Relaxed point defects in Sc6PtCl10 (P-1)

Each is one defect in a periodic cell, named by the atoms that it adds and removes. Nearby atoms may have rearranged, and its site needn't be the most stable one. Unless it was free, the lattice is the bulk crystal's, which may come from another functional.

One Sc vacancy (Cl30Pt3Sc17, charge -3), loosely relaxed in r2SCAN:
50
Lattice="-3.3614 -5.0597 -7.8381 -7.5924 -3.0767 7.683 -8.8147 7.946 0.0294" pbc="T T T"
Pt -12.181 2.871 -7.79
Cl -8.913 -2.291 -5.762
Sc -13.136 1.725 -5.711
Cl -5.681 -4.019 -5.116
Cl -11.088 2.194 -4.316
Cl -14.434 0.595 -3.812
Cl -7.619 0.611 -3.583
Cl -10.696 -1.388 -2.798
Cl -4.269 -1.07 -2.757
Cl -7.607 -2.864 -2.184
Cl -9.821 5.117 -2.127
Sc -5.595 1.087 -2.036
Sc -15.022 -0.62 -1.675
Cl -11.021 -4.684 -1.456
Sc -8.628 -0.641 -1.483
Sc -1.97 -0.638 -1.433
Cl -13.286 3.476 -1.356
Cl -6.644 3.423 -1.327
Sc -12.17 -2.261 -0.948
Sc -5.608 -2.298 -0.801
Cl -16.507 1.522 -0.769
Cl -3.299 1.638 -0.68
Sc -7.791 5.757 -0.736
Cl -9.802 1.578 -0.636
Pt -13.192 -0.168 -0.043
Pt -6.588 -0.079 -0.027
Cl -16.475 -1.822 0.501
Sc -11.948 -5.941 0.617
Cl -9.862 -1.802 0.641
Cl -3.281 -1.68 0.641
Sc -14.101 2.073 0.597
Sc -7.646 2.09 0.745
Cl -13.111 -3.64 1.185
Cl -6.56 -3.561 1.294
Sc -11.201 0.491 1.319
Cl -8.745 4.451 1.329
Sc -17.794 0.377 1.379
Sc -4.623 0.542 1.426
Sc -14.202 -1.293 1.88
Cl -9.921 -5.308 1.99
Sc -7.624 -1.249 1.955
Cl -12.139 2.707 2.068
Cl -15.5 0.904 2.602
Cl -8.896 0.918 2.728
Cl -12.161 -0.825 3.486
Cl -5.591 -0.724 3.526
Cl -8.631 -2.41 4.154
Cl -14.103 3.861 4.995
Cl -10.854 2.114 5.55
Sc -6.563 -1.918 5.714

One Sc vacancy (Cl30Pt3Sc17, charge -2, atomic moments summing to 0.6 μB), loosely relaxed in r2SCAN:
50
Lattice="-3.3614 -5.0597 -7.8381 -7.5924 -3.0767 7.683 -8.8147 7.946 0.0294" pbc="T T T"
Cl -8.921 -2.305 -5.746
Sc -13.125 1.721 -5.713
Cl -5.681 -4.025 -5.119
Cl -11.079 2.192 -4.32
Cl -14.406 0.59 -3.779
Cl -7.6 0.617 -3.59
Cl -10.746 -1.318 -2.757
Cl -4.266 -1.069 -2.753
Cl -7.617 -2.861 -2.175
Cl -9.826 5.11 -2.123
Sc -5.587 1.091 -2.028
Sc -15.06 -0.627 -1.711
Cl -11.033 -4.688 -1.453
Sc -8.612 -0.641 -1.488
Sc -1.971 -0.643 -1.435
Cl -13.306 3.448 -1.341
Cl -6.647 3.418 -1.324
Sc -12.158 -2.297 -0.952
Sc -5.605 -2.286 -0.806
Cl -16.502 1.517 -0.775
Cl -3.3 1.632 -0.676
Sc -7.809 5.744 -0.736
Cl -9.833 1.561 -0.61
Pt -13.196 -0.162 -0.055
Pt -6.588 -0.071 -0.027
Pt -8.819 7.928 0.045
Cl -16.44 -1.814 0.48
Sc -11.945 -5.953 0.625
Cl -9.87 -1.787 0.641
Cl -3.28 -1.686 0.646
Sc -14.125 2.106 0.606
Sc -7.63 2.102 0.745
Cl -13.116 -3.621 1.158
Cl -6.554 -3.556 1.295
Cl -8.737 4.449 1.335
Sc -17.798 0.375 1.378
Sc -11.188 0.503 1.352
Sc -4.621 0.534 1.437
Sc -14.187 -1.294 1.847
Cl -9.916 -5.311 1.977
Sc -7.617 -1.247 1.958
Cl -12.154 2.704 2.065
Cl -15.473 0.894 2.578
Cl -8.892 0.918 2.726
Cl -12.171 -0.818 3.454
Cl -5.594 -0.729 3.529
Cl -8.623 -2.411 4.156
Cl -14.105 3.847 5.002
Cl -10.84 2.133 5.538
Sc -6.568 -1.925 5.712

One Pt vacancy (Cl30Pt2Sc18, charge +2, atomic moments summing to 1.4 μB), loosely relaxed in r2SCAN:
50
Lattice="-3.3614 -5.0597 -7.8381 -7.5924 -3.0767 7.683 -8.8147 7.946 0.0294" pbc="T T T"
Sc -13.138 1.741 -5.915
Cl -8.919 -2.292 -5.696
Cl -5.565 -4.042 -5.155
Cl -11.161 2.205 -4.407
Cl -14.151 0.598 -3.704
Cl -7.556 0.634 -3.555
Cl -10.828 -1.098 -2.819
Cl -4.079 -1.026 -2.631
Cl -7.545 -2.861 -2.221
Sc -12.145 1.071 -2.106
Cl -9.812 5.196 -2.057
Sc -5.493 1.061 -2.024
Sc -15.153 -0.737 -1.68
Sc -8.528 -0.675 -1.518
Cl -11.058 -4.689 -1.41
Cl -13.237 3.347 -1.362
Cl -6.613 3.371 -1.324
Sc -1.734 -0.531 -1.186
Sc -12.179 -2.296 -0.947
Sc -5.534 -2.253 -0.849
Cl -16.556 1.476 -0.844
Sc -7.761 5.588 -0.818
Cl -9.878 1.571 -0.705
Cl -3.158 1.631 -0.567
Pt -13.219 -0.125 -0.134
Pt -6.546 -0.062 -0.002
Cl -16.603 -1.823 0.428
Cl -9.888 -1.76 0.568
Sc -12.008 -5.772 0.682
Cl -3.212 -1.666 0.709
Sc -14.231 2.066 0.711
Sc -7.585 2.109 0.808
Sc -18.032 0.335 1.048
Cl -13.152 -3.557 1.188
Cl -6.528 -3.535 1.225
Cl -8.707 4.501 1.274
Sc -11.237 0.486 1.383
Sc -4.61 0.549 1.543
Cl -9.955 -5.392 1.915
Sc -14.272 -1.246 1.889
Sc -7.621 -1.259 1.969
Cl -12.221 2.672 2.084
Cl -15.688 0.838 2.492
Cl -8.936 0.911 2.681
Cl -12.208 -0.823 3.42
Cl -5.613 -0.785 3.567
Cl -8.605 -2.396 4.271
Cl -14.201 3.856 5.019
Cl -10.847 2.103 5.559
Sc -6.626 -1.927 5.773

One Pt vacancy (Cl30Pt2Sc18, charge +4), relaxed in r2SCAN:
50
Lattice="-3.3614 -5.0597 -7.8381 -7.5924 -3.0767 7.683 -8.8147 7.946 0.0294" pbc="T T T"
Sc -13.153 1.67 -5.793
Cl -8.903 -2.294 -5.674
Cl -5.52 -4.05 -5.186
Cl -11.163 2.236 -4.382
Cl -14.145 0.596 -3.647
Cl -7.55 0.66 -3.525
Cl -10.828 -1.082 -2.842
Cl -4.061 -1.01 -2.629
Cl -7.574 -2.849 -2.258
Sc -12.109 1.075 -2.093
Sc -5.484 1.07 -2.028
Cl -9.805 5.248 -1.995
Sc -15.187 -0.768 -1.68
Cl -11.043 -4.674 -1.468
Sc -8.545 -0.675 -1.532
Sc -1.79 -0.474 -1.297
Cl -13.245 3.324 -1.344
Cl -6.618 3.346 -1.286
Sc -12.193 -2.298 -1.008
Sc -5.575 -2.288 -0.908
Cl -16.633 1.4 -0.802
Sc -7.735 5.549 -0.756
Cl -9.86 1.563 -0.677
Cl -3.184 1.658 -0.594
Pt -13.228 -0.113 -0.133
Pt -6.536 -0.075 -0.004
Cl -16.583 -1.847 0.459
Cl -9.907 -1.752 0.54
Sc -12.03 -5.737 0.619
Cl -3.133 -1.587 0.663
Sc -14.189 2.102 0.768
Sc -7.574 2.107 0.873
Cl -13.148 -3.535 1.152
Cl -6.521 -3.512 1.204
Sc -17.974 0.288 1.158
Cl -8.721 4.485 1.331
Sc -11.22 0.486 1.397
Sc -4.582 0.578 1.545
Cl -9.959 -5.435 1.854
Sc -14.281 -1.257 1.894
Sc -7.657 -1.264 1.954
Cl -12.189 2.662 2.119
Cl -15.703 0.825 2.49
Cl -8.937 0.892 2.707
Cl -12.213 -0.848 3.391
Cl -5.621 -0.786 3.51
Cl -8.601 -2.425 4.242
Cl -14.247 3.862 5.048
Cl -10.864 2.105 5.538
Sc -6.613 -1.859 5.655

One Pt vacancy (Cl30Pt2Sc18, charge -2, atomic moments summing to 2.7 μB), relaxed in r2SCAN:
50
Lattice="-3.3614 -5.0597 -7.8381 -7.5924 -3.0767 7.683 -8.8147 7.946 0.0294" pbc="T T T"
Sc -13.118 1.869 -6.048
Cl -8.92 -2.293 -5.672
Cl -5.633 -4.039 -5.11
Cl -11.147 2.206 -4.334
Cl -14.18 0.576 -3.695
Cl -7.573 0.621 -3.568
Cl -10.817 -1.148 -2.787
Cl -4.177 -0.987 -2.707
Cl -7.536 -2.85 -2.192
Sc -12.183 1.043 -2.14
Sc -5.534 1.161 -1.98
Cl -9.84 5.237 -2.027
Sc -15.178 -0.727 -1.641
Cl -11.014 -4.709 -1.463
Sc -8.509 -0.661 -1.48
Cl -13.23 3.363 -1.373
Sc -1.893 -0.492 -1.279
Cl -6.678 3.465 -1.313
Sc -12.202 -2.372 -0.878
Sc -5.493 -2.204 -0.8
Cl -16.468 1.513 -0.821
Cl -9.895 1.577 -0.724
Cl -3.307 1.7 -0.614
Sc -7.888 6.063 -0.636
Pt -13.202 -0.153 -0.146
Pt -6.561 -0.035 0.007
Sc -11.877 -6.251 0.5
Cl -16.46 -1.89 0.479
Cl -9.87 -1.765 0.586
Cl -3.297 -1.7 0.681
Sc -14.274 2.014 0.665
Sc -7.564 2.183 0.741
Sc -17.87 0.305 1.141
Cl -13.087 -3.654 1.176
Cl -6.537 -3.553 1.238
Sc -11.255 0.474 1.342
Cl -8.752 4.521 1.326
Sc -4.589 0.538 1.507
Sc -14.23 -1.349 1.841
Cl -9.924 -5.425 1.891
Sc -7.583 -1.23 1.999
Cl -12.23 2.661 2.054
Cl -15.588 0.796 2.573
Cl -8.948 0.959 2.651
Cl -12.191 -0.809 3.429
Cl -5.588 -0.763 3.559
Cl -8.617 -2.394 4.195
Cl -14.132 3.851 4.974
Cl -10.845 2.105 5.534
Sc -6.648 -2.057 5.911

One Pt vacancy (Cl30Pt2Sc18, charge -4, atomic moments summing to 1.4 μB), loosely relaxed in r2SCAN:
50
Lattice="-3.3614 -5.0597 -7.8381 -7.5924 -3.0767 7.683 -8.8147 7.946 0.0294" pbc="T T T"
Sc -13.065 1.799 -5.967
Cl -8.89 -2.302 -5.691
Cl -5.639 -4.062 -5.148
Cl -11.094 2.202 -4.216
Cl -14.178 0.538 -3.7
Cl -7.604 0.608 -3.586
Cl -10.85 -1.178 -2.778
Cl -4.224 -1.04 -2.783
Cl -7.537 -2.87 -2.176
Sc -12.191 1.026 -2.141
Sc -5.494 1.137 -2.002
Cl -9.817 5.229 -2.024
Sc -15.205 -0.705 -1.58
Cl -11.035 -4.652 -1.455
Sc -8.514 -0.669 -1.484
Sc -1.934 -0.5 -1.363
Cl -13.231 3.371 -1.38
Cl -6.623 3.426 -1.358
Sc -12.241 -2.385 -0.829
Sc -5.46 -2.194 -0.797
Cl -16.458 1.537 -0.811
Cl -9.889 1.564 -0.73
Cl -3.258 1.675 -0.632
Sc -7.982 6.24 -0.547
Pt -13.192 -0.146 -0.126
Pt -6.574 -0.043 -0.013
Sc -11.784 -6.427 0.409
Cl -16.511 -1.864 0.489
Cl -9.874 -1.752 0.593
Cl -3.308 -1.727 0.675
Sc -14.305 2.004 0.663
Sc -7.525 2.196 0.694
Cl -13.143 -3.617 1.221
Cl -6.533 -3.558 1.244
Sc -17.829 0.31 1.228
Sc -11.251 0.48 1.346
Cl -8.73 4.463 1.315
Sc -4.559 0.516 1.441
Cl -9.949 -5.419 1.888
Sc -14.277 -1.325 1.862
Sc -7.575 -1.216 2.003
Cl -12.226 2.683 2.04
Cl -8.913 0.988 2.641
Cl -15.541 0.856 2.65
Cl -12.162 -0.798 3.449
Cl -5.587 -0.726 3.561
Cl -8.672 -2.39 4.081
Cl -14.127 3.873 5.009
Cl -10.875 2.112 5.555
Sc -6.698 -1.987 5.828

One Pt vacancy (Cl30Pt2Sc18, charge +1, atomic moments summing to 0.7 μB), relaxed in r2SCAN:
50
Lattice="-3.3614 -5.0597 -7.8381 -7.5924 -3.0767 7.683 -8.8147 7.946 0.0294" pbc="T T T"
Sc -13.149 1.765 -5.905
Cl -8.924 -2.286 -5.678
Cl -5.588 -4.051 -5.146
Cl -11.163 2.19 -4.387
Cl -14.174 0.599 -3.696
Cl -7.566 0.631 -3.56
Cl -10.834 -1.105 -2.8
Cl -4.079 -0.989 -2.61
Cl -7.542 -2.846 -2.222
Sc -12.172 1.064 -2.099
Sc -5.528 1.112 -2.011
Cl -9.788 5.223 -2.047
Sc -15.164 -0.73 -1.655
Cl -10.998 -4.663 -1.455
Sc -8.526 -0.661 -1.505
Cl -13.246 3.362 -1.362
Cl -6.674 3.447 -1.309
Sc -1.739 -0.492 -1.207
Sc -12.21 -2.324 -0.921
Sc -5.543 -2.236 -0.835
Cl -16.576 1.479 -0.811
Cl -9.888 1.574 -0.71
Sc -7.804 5.727 -0.703
Cl -3.231 1.652 -0.609
Pt -13.22 -0.134 -0.133
Pt -6.552 -0.044 -0.005
Cl -16.556 -1.863 0.468
Sc -11.946 -5.969 0.558
Cl -9.874 -1.764 0.567
Cl -3.201 -1.655 0.694
Sc -14.222 2.049 0.706
Sc -7.576 2.146 0.79
Sc -18.009 0.287 1.093
Cl -13.087 -3.642 1.159
Cl -6.522 -3.541 1.228
Cl -8.745 4.502 1.342
Sc -11.244 0.467 1.362
Sc -4.608 0.561 1.519
Cl -9.932 -5.405 1.855
Sc -14.225 -1.315 1.871
Sc -7.602 -1.245 1.962
Cl -12.22 2.654 2.09
Cl -15.656 0.794 2.493
Cl -8.94 0.918 2.665
Cl -12.196 -0.826 3.426
Cl -5.595 -0.771 3.543
Cl -8.606 -2.41 4.238
Cl -14.202 3.853 5.03
Cl -10.859 2.112 5.538
Sc -6.63 -1.914 5.753

One Pt vacancy (Cl30Pt2Sc18, charge -1, atomic moments summing to 0.7 μB), relaxed in r2SCAN:
50
Lattice="-3.3614 -5.0597 -7.8381 -7.5924 -3.0767 7.683 -8.8147 7.946 0.0294" pbc="T T T"
Sc -13.141 1.703 -5.813
Cl -8.887 -2.314 -5.706
Cl -5.557 -4.107 -5.236
Cl -11.123 2.192 -4.194
Cl -14.2 0.544 -3.648
Cl -7.615 0.611 -3.583
Cl -10.862 -1.184 -2.765
Cl -4.272 -1.011 -2.789
Cl -7.558 -2.871 -2.216
Sc -12.178 1.025 -2.081
Sc -5.583 1.173 -2.035
Cl -9.735 5.282 -2.027
Sc -15.184 -0.71 -1.56
Sc -8.541 -0.683 -1.495
Sc -1.989 -0.558 -1.498
Cl -11.048 -4.777 -1.409
Cl -13.228 3.353 -1.374
Cl -6.608 3.42 -1.348
Sc -12.249 -2.378 -0.832
Sc -5.526 -2.233 -0.829
Cl -16.453 1.544 -0.761
Cl -9.892 1.577 -0.721
Cl -3.183 1.607 -0.653
Sc -8.08 6.459 -0.474
Pt -13.201 -0.145 -0.086
Pt -6.563 -0.043 -0.053
Sc -11.685 -6.645 0.338
Cl -16.582 -1.795 0.516
Cl -9.874 -1.765 0.582
Cl -3.313 -1.732 0.626
Sc -14.239 2.044 0.693
Sc -7.518 2.187 0.696
Cl -13.159 -3.61 1.212
Cl -6.537 -3.542 1.238
Cl -8.717 4.589 1.27
Sc -17.776 0.369 1.362
Sc -11.223 0.495 1.357
Sc -4.58 0.523 1.422
Cl -10.03 -5.47 1.891
Sc -14.181 -1.36 1.897
Sc -7.587 -1.213 1.942
Cl -12.207 2.682 2.079
Cl -8.904 0.993 2.629
Cl -15.493 0.823 2.653
Cl -12.148 -0.801 3.444
Cl -5.565 -0.732 3.509
Cl -8.643 -2.381 4.055
Cl -14.208 3.918 5.099
Cl -10.88 2.125 5.568
Sc -6.624 -1.891 5.674

One Pt vacancy (Cl30Pt2Sc18, charge -3, atomic moments summing to 2.1 μB), loosely relaxed in r2SCAN:
50
Lattice="-3.3614 -5.0597 -7.8381 -7.5924 -3.0767 7.683 -8.8147 7.946 0.0294" pbc="T T T"
Sc -13.092 1.763 -5.902
Cl -8.895 -2.309 -5.688
Cl -5.612 -4.077 -5.179
Cl -11.101 2.183 -4.204
Cl -14.189 0.542 -3.686
Cl -7.6 0.61 -3.572
Cl -10.848 -1.177 -2.768
Cl -4.231 -1.02 -2.774
Cl -7.538 -2.874 -2.195
Sc -12.195 1.024 -2.123
Sc -5.518 1.144 -2.011
Cl -9.797 5.228 -2.013
Sc -15.197 -0.701 -1.592
Sc -8.516 -0.682 -1.479
Cl -11.041 -4.691 -1.428
Sc -1.929 -0.514 -1.401
Cl -13.229 3.363 -1.38
Cl -6.593 3.402 -1.358
Sc -12.241 -2.379 -0.831
Sc -5.475 -2.211 -0.803
Cl -16.457 1.541 -0.801
Cl -9.886 1.567 -0.729
Cl -3.256 1.651 -0.628
Sc -8.035 6.346 -0.524
Pt -13.207 -0.148 -0.11
Pt -6.558 -0.04 -0.028
Sc -11.73 -6.533 0.387
Cl -16.51 -1.839 0.49
Cl -9.879 -1.755 0.59
Cl -3.309 -1.728 0.663
Sc -14.291 2.02 0.667
Sc -7.524 2.191 0.695
Cl -13.173 -3.591 1.222
Cl -6.536 -3.553 1.245
Sc -17.836 0.326 1.264
Sc -11.248 0.495 1.34
Cl -8.723 4.503 1.291
Sc -4.568 0.514 1.455
Cl -9.968 -5.417 1.876
Sc -14.248 -1.332 1.872
Sc -7.57 -1.214 1.985
Cl -12.227 2.686 2.058
Cl -15.535 0.831 2.639
Cl -8.917 0.987 2.632
Cl -12.166 -0.799 3.433
Cl -5.577 -0.73 3.549
Cl -8.664 -2.372 4.065
Cl -14.152 3.889 5.041
Cl -10.871 2.121 5.552
Sc -6.674 -1.952 5.764

One Pt vacancy (Cl30Pt2Sc18, charge -5, atomic moments summing to 1.9 μB), loosely relaxed in r2SCAN:
50
Lattice="-3.3614 -5.0597 -7.8381 -7.5924 -3.0767 7.683 -8.8147 7.946 0.0294" pbc="T T T"
Sc -13.199 1.794 -5.933
Cl -8.662 -2.38 -5.703
Cl -5.545 -4.022 -5.035
Cl -11.157 2.157 -4.26
Cl -14.25 0.555 -3.702
Cl -7.574 0.618 -3.548
Cl -10.878 -1.241 -2.761
Cl -4.186 -1.072 -2.819
Cl -7.522 -2.811 -2.185
Sc -12.281 0.97 -2.151
Sc -5.411 1.115 -1.99
Cl -9.807 5.336 -2.05
Cl -11.04 -4.728 -1.395
Sc -8.498 -0.633 -1.432
Cl -13.244 3.346 -1.396
Cl -6.612 3.404 -1.353
Sc -15.593 -0.632 -1.297
Sc -2.089 -0.479 -1.198
Sc -12.448 -2.394 -0.92
Cl -16.498 1.843 -0.875
Sc -5.427 -2.193 -0.796
Cl -9.938 1.54 -0.766
Cl -3.17 1.928 -0.819
Sc -7.975 6.334 -0.582
Pt -13.249 -0.149 -0.119
Pt -6.516 -0.038 -0.02
Sc -11.791 -6.524 0.446
Cl -9.827 -1.729 0.629
Cl -16.596 -2.117 0.682
Cl -3.265 -2.032 0.736
Sc -14.338 2.005 0.66
Sc -7.318 2.206 0.783
Sc -17.676 0.291 1.06
Cl -13.154 -3.592 1.216
Sc -4.172 0.443 1.161
Cl -6.521 -3.535 1.259
Sc -11.267 0.444 1.296
Cl -8.726 4.538 1.258
Cl -9.959 -5.524 1.913
Sc -14.355 -1.303 1.852
Sc -7.484 -1.158 2.012
Cl -12.242 2.622 2.048
Cl -8.887 1.053 2.625
Cl -15.579 0.884 2.683
Cl -12.193 -0.805 3.41
Cl -5.515 -0.745 3.564
Cl -8.606 -2.345 4.121
Cl -14.22 3.834 4.898
Cl -11.104 2.191 5.565
Sc -6.565 -1.982 5.796

One Cl vacancy (Cl29Pt3Sc18, charge -3, atomic moments summing to 1.3 μB), relaxed in r2SCAN:
50
Lattice="-3.3614 -5.0597 -7.8381 -7.5924 -3.0767 7.683 -8.8147 7.946 0.0294" pbc="T T T"
Cl -8.94 -2.314 -5.76
Sc -13.204 1.719 -5.82
Cl -5.699 -4.05 -5.129
Cl -11.157 2.232 -4.278
Cl -14.168 0.571 -3.636
Cl -7.616 0.633 -3.649
Cl -10.856 -1.113 -2.96
Cl -4.29 -1.113 -2.747
Cl -7.766 -2.867 -2.221
Sc -5.656 1.066 -2.064
Cl -9.831 5.15 -2.148
Sc -12.068 1.03 -2.036
Sc -15.064 -0.765 -1.54
Sc -1.991 -0.599 -1.45
Cl -10.984 -4.653 -1.437
Cl -13.262 3.389 -1.375
Sc -8.888 -0.698 -1.251
Cl -6.632 3.447 -1.332
Sc -5.77 -2.292 -0.871
Sc -11.95 -2.232 -0.807
Cl -16.457 1.495 -0.783
Cl -9.851 1.811 -0.814
Sc -7.799 5.756 -0.754
Cl -3.314 1.619 -0.672
Pt -13.156 -0.117 -0.062
Pt -6.625 -0.082 -0.061
Pt -8.818 7.939 0.025
Cl -16.453 -1.838 0.544
Sc -11.949 -5.943 0.611
Cl -3.292 -1.709 0.645
Sc -7.65 2.092 0.725
Sc -14.022 2.082 0.762
Cl -13.065 -3.635 1.202
Cl -6.546 -3.592 1.25
Sc -10.935 0.32 1.231
Sc -17.768 0.416 1.295
Cl -8.734 4.477 1.329
Sc -4.693 0.498 1.42
Sc -7.895 -1.226 1.832
Sc -14.1 -1.294 1.934
Cl -9.921 -5.329 2.001
Cl -12.011 2.651 2.076
Cl -15.486 0.89 2.624
Cl -8.906 1.031 2.773
Cl -12.116 -0.818 3.51
Cl -5.636 -0.764 3.508
Cl -8.649 -2.401 4.144
Cl -14.059 3.847 4.987
Cl -10.736 2.107 5.633
Sc -6.562 -1.906 5.68

One Cl vacancy (Cl29Pt3Sc18, charge -2, atomic moments summing to 0.7 μB), relaxed in r2SCAN:
50
Lattice="-3.3614 -5.0597 -7.8381 -7.5924 -3.0767 7.683 -8.8147 7.946 0.0294" pbc="T T T"
Sc -13.2 1.716 -5.833
Cl -8.926 -2.309 -5.74
Cl -5.691 -4.055 -5.13
Cl -11.155 2.226 -4.286
Cl -14.183 0.578 -3.633
Cl -7.607 0.627 -3.644
Cl -10.866 -1.08 -2.916
Cl -4.291 -1.108 -2.744
Cl -7.749 -2.881 -2.203
Cl -9.835 5.138 -2.152
Sc -12.122 1.062 -2.068
Sc -5.643 1.067 -2.053
Cl -10.998 -4.662 -1.452
Sc -15.074 -0.749 -1.528
Sc -1.988 -0.605 -1.454
Cl -13.25 3.38 -1.375
Sc -8.83 -0.728 -1.28
Cl -6.641 3.437 -1.339
Sc -5.744 -2.293 -0.86
Sc -12.011 -2.275 -0.845
Cl -16.452 1.496 -0.774
Cl -9.888 1.712 -0.777
Sc -7.808 5.751 -0.771
Cl -3.317 1.622 -0.674
Pt -13.12 -0.115 -0.068
Pt -6.627 -0.082 -0.056
Cl -16.443 -1.83 0.543
Sc -11.947 -5.948 0.611
Cl -3.295 -1.709 0.641
Sc -7.611 2.107 0.741
Sc -14.054 2.08 0.755
Cl -13.04 -3.615 1.195
Cl -6.533 -3.582 1.259
Sc -17.77 0.42 1.302
Sc -10.998 0.361 1.332
Cl -8.738 4.469 1.314
Sc -4.681 0.502 1.426
Sc -14.115 -1.293 1.928
Sc -7.878 -1.21 1.852
Cl -9.921 -5.325 1.991
Cl -12.019 2.67 2.053
Cl -15.471 0.884 2.626
Cl -8.895 1.051 2.773
Cl -12.093 -0.832 3.483
Cl -5.639 -0.764 3.498
Cl -8.659 -2.396 4.139
Cl -14.05 3.85 4.992
Cl -10.755 2.125 5.6
Sc -6.567 -1.908 5.668
Pt -16.4 4.861 7.703

One interstitial Sc atom (Cl30Pt3Sc19, charge +3), loosely relaxed in r2SCAN:
52
Lattice="-3.3614 -5.0597 -7.8381 -7.5924 -3.0767 7.683 -8.8147 7.946 0.0294" pbc="T T T"
Sc -13.186 1.721 -5.812
Cl -8.886 -2.282 -5.691
Cl -5.679 -4.043 -5.098
Cl -11.166 2.279 -4.245
Cl -14.184 0.622 -3.594
Cl -7.571 0.645 -3.614
Cl -10.834 -1.065 -2.793
Cl -4.249 -1.017 -2.789
Cl -9.827 5.171 -2.165
Cl -7.702 -2.931 -2.135
Sc -12.134 1.121 -2.077
Sc -5.55 1.172 -2.039
Sc -15.072 -0.818 -1.624
Sc -8.557 -0.483 -1.562
Sc -1.966 -0.591 -1.483
Cl -10.815 -4.565 -1.409
Cl -13.283 3.395 -1.335
Cl -6.614 3.458 -1.316
Sc -12.195 -2.288 -0.927
Sc -5.478 -2.158 -0.842
Sc -7.826 5.751 -0.778
Cl -9.89 1.633 -0.684
Cl -16.493 1.691 -0.707
Cl -3.282 1.676 -0.669
Pt -10.941 -8.107 -0.157
Pt -13.151 -0.098 -0.087
Sc -8.7 -3.921 -0.045
Pt -6.593 -0.035 -0.047
Cl -16.421 -1.793 0.502
Sc -12.038 -5.976 0.637
Cl -9.915 -1.76 0.628
Cl -3.285 -1.682 0.621
Sc -14.107 2.086 0.757
Sc -7.534 2.209 0.775
Cl -13.059 -3.589 1.163
Cl -6.567 -3.543 1.304
Cl -8.732 4.499 1.316
Sc -17.772 0.329 1.36
Sc -11.219 0.616 1.446
Sc -4.603 0.577 1.44
Cl -9.789 -5.167 1.879
Sc -14.175 -1.301 1.906
Sc -7.602 -1.081 2.025
Cl -12.16 2.786 2.13
Cl -15.481 0.876 2.617
Cl -8.909 1.035 2.694
Cl -12.132 -0.801 3.432
Cl -5.532 -0.728 3.519
Cl -8.622 -2.334 4.129
Cl -14.038 3.883 4.993
Cl -10.786 2.073 5.536
Sc -6.57 -1.971 5.631

One interstitial Sc atom (Cl30Pt3Sc19, charge +2, atomic moments summing to 0.8 μB), loosely relaxed in r2SCAN:
52
Lattice="-3.3614 -5.0597 -7.8381 -7.5924 -3.0767 7.683 -8.8147 7.946 0.0294" pbc="T T T"
Sc -13.178 1.725 -5.813
Cl -8.9 -2.283 -5.694
Cl -5.674 -4.035 -5.099
Cl -11.169 2.277 -4.241
Cl -14.193 0.616 -3.616
Cl -7.561 0.638 -3.626
Cl -10.826 -1.057 -2.804
Cl -4.237 -1.009 -2.792
Cl -9.834 5.168 -2.16
Cl -7.684 -2.933 -2.11
Sc -12.153 1.113 -2.061
Sc -5.55 1.179 -2.04
Sc -15.076 -0.794 -1.608
Sc -8.549 -0.486 -1.559
Sc -1.955 -0.58 -1.476
Cl -10.829 -4.563 -1.404
Cl -13.274 3.41 -1.346
Cl -6.625 3.464 -1.312
Sc -12.181 -2.263 -0.915
Sc -5.465 -2.153 -0.838
Sc -7.827 5.763 -0.773
Cl -9.886 1.641 -0.691
Cl -16.499 1.652 -0.716
Cl -3.277 1.681 -0.667
Pt -10.936 -8.095 -0.153
Pt -13.152 -0.091 -0.091
Pt -6.577 -0.032 -0.057
Sc -8.672 -3.936 0.026
Cl -16.441 -1.808 0.507
Sc -12.029 -5.962 0.634
Cl -9.923 -1.737 0.569
Cl -3.278 -1.677 0.626
Sc -14.136 2.076 0.733
Sc -7.553 2.18 0.773
Cl -13.055 -3.584 1.17
Cl -6.473 -3.532 1.327
Cl -8.739 4.49 1.314
Sc -17.767 0.323 1.361
Sc -11.231 0.618 1.432
Sc -4.613 0.572 1.444
Cl -9.809 -5.2 1.935
Sc -14.173 -1.275 1.88
Sc -7.619 -1.162 1.956
Cl -12.177 2.788 2.116
Cl -15.5 0.888 2.632
Cl -8.907 0.993 2.684
Cl -12.134 -0.789 3.437
Cl -5.557 -0.727 3.51
Cl -8.626 -2.337 4.124
Cl -14.045 3.889 4.997
Cl -10.781 2.085 5.549
Sc -6.568 -1.948 5.638

One interstitial Pt atom (Cl30Pt4Sc18, charge -2), relaxed in r2SCAN:
52
Lattice="-3.3614 -5.0597 -7.8381 -7.5924 -3.0767 7.683 -8.8147 7.946 0.0294" pbc="T T T"
Sc -12.953 1.783 -5.744
Cl -9.001 -2.491 -5.554
Cl -5.612 -4.05 -5.097
Cl -11.061 2.151 -3.958
Cl -14.041 0.36 -3.811
Cl -7.627 0.548 -3.656
Cl -10.92 -1.121 -2.704
Cl -4.101 -1.041 -2.592
Cl -7.608 -2.69 -2.332
Sc -9.552 -6.915 -2.067
Sc -5.57 1.097 -2.086
Sc -12.335 1.001 -1.963
Sc -15.222 -1.146 -1.928
Cl -9.601 5.292 -1.917
Cl -7.341 -5.824 -1.796
Sc -8.617 -0.578 -1.51
Cl -6.963 3.211 -1.48
Cl -10.855 -4.56 -1.352
Sc -1.61 -0.462 -1.271
Cl -13.145 3.4 -1.244
Sc -5.617 -2.266 -0.892
Sc -12.278 -2.364 -0.792
Cl -10.074 1.533 -0.616
Cl -3.171 1.646 -0.59
Pt -13.521 -0.235 -0.123
Pt -6.588 -0.07 -0.073
Cl -16.023 -3.111 0.012
Pt -16.5 0.175 0.027
Pt -19.379 -0.004 0.125
Cl -9.985 -1.71 0.579
Sc -11.79 -5.823 0.715
Cl -3.06 -1.626 0.69
Sc -7.58 2.127 0.741
Sc -14.587 1.972 0.763
Cl -6.678 -3.536 1.16
Cl -13.036 -3.664 1.269
Sc -11.57 0.375 1.431
Sc -4.579 0.498 1.382
Cl -8.477 4.552 1.377
Sc -15.114 -1.307 1.594
Sc -7.679 -1.217 1.9
Sc -17.782 0.891 2.122
Cl -12.366 2.596 2.086
Cl -10.004 -4.845 2.236
Cl -9.004 0.917 2.551
Cl -15.375 0.917 3.143
Cl -5.637 -0.815 3.333
Cl -12.024 -0.894 3.556
Cl -8.445 -2.263 4.316
Cl -14.179 3.793 4.669
Cl -10.524 1.868 5.332
Sc -14.912 2.862 7.028
